Relaxed point defects in Eu2Ca2In2N (I41/amd)

Each is one defect in a periodic cell, named by the atoms that it adds and removes. Nearby atoms may have rearranged, and its site needn't be the most stable one. Unless it was free, the lattice is the bulk crystal's, which may come from another functional.

One N vacancy (Ca16Eu16In16N7, net moment 1.3 μB), relaxed in r2SCAN:
55
Lattice="-9.9211 0 0 0 9.9312 -0.0073 2.4803 -2.472 -14.6367" pbc="T T T"
Eu -7.441 1.25 -13.592
In -4.97 -1.21 -13.534
In 0.008 -1.211 -13.538
In -4.969 3.703 -13.542
In 0.008 3.703 -13.539
Eu -2.48 1.24 -13.431
Eu -7.441 6.207 -13.448
Eu -2.481 6.208 -13.408
Ca -7.442 -1.382 -11.007
Ca -2.48 -1.26 -11.01
Ca -4.819 1.243 -10.961
N -2.481 1.242 -10.967
Ca -0.142 1.243 -10.96
Ca -2.481 3.746 -11.015
Ca -7.442 3.868 -11.008
N -7.441 6.208 -10.991
Ca -4.94 6.209 -10.957
N -2.48 6.207 -10.98
Ca -0.021 6.209 -10.957
Eu -2.479 6.21 -8.56
Eu -2.48 1.245 -8.519
Eu -7.441 6.212 -8.535
In -4.986 -1.229 -8.426
In 0.026 -1.229 -8.423
Eu -7.44 1.245 -8.366
In -4.986 3.721 -8.426
In 0.026 3.721 -8.43
In -2.48 8.697 -6.252
In -7.44 3.737 -6.216
In -2.481 3.73 -6.248
In -7.441 8.69 -6.218
Eu -4.949 1.245 -6.067
Eu -0.012 1.252 -6.069
Eu -4.963 6.218 -6.086
Eu 0.003 6.212 -6.087
N -4.958 1.249 -3.665
Ca -7.438 1.252 -3.703
Ca -2.482 1.252 -3.686
N -0.002 1.251 -3.666
Ca -7.438 6.215 -3.698
N -4.957 6.22 -3.669
Ca -2.483 6.215 -3.707
N -0.003 6.219 -3.67
Ca -4.962 3.736 -3.628
Ca 0.002 3.736 -3.619
Ca -4.962 8.696 -3.621
Ca 0.002 8.697 -3.636
Eu 0.003 1.24 -1.254
Eu -0.003 6.228 -1.26
Eu -4.964 1.251 -1.241
Eu -4.957 6.216 -1.245
In -7.434 3.732 -1.111
In -2.487 3.732 -1.112
In -7.441 8.696 -1.083
In -2.48 8.697 -1.084
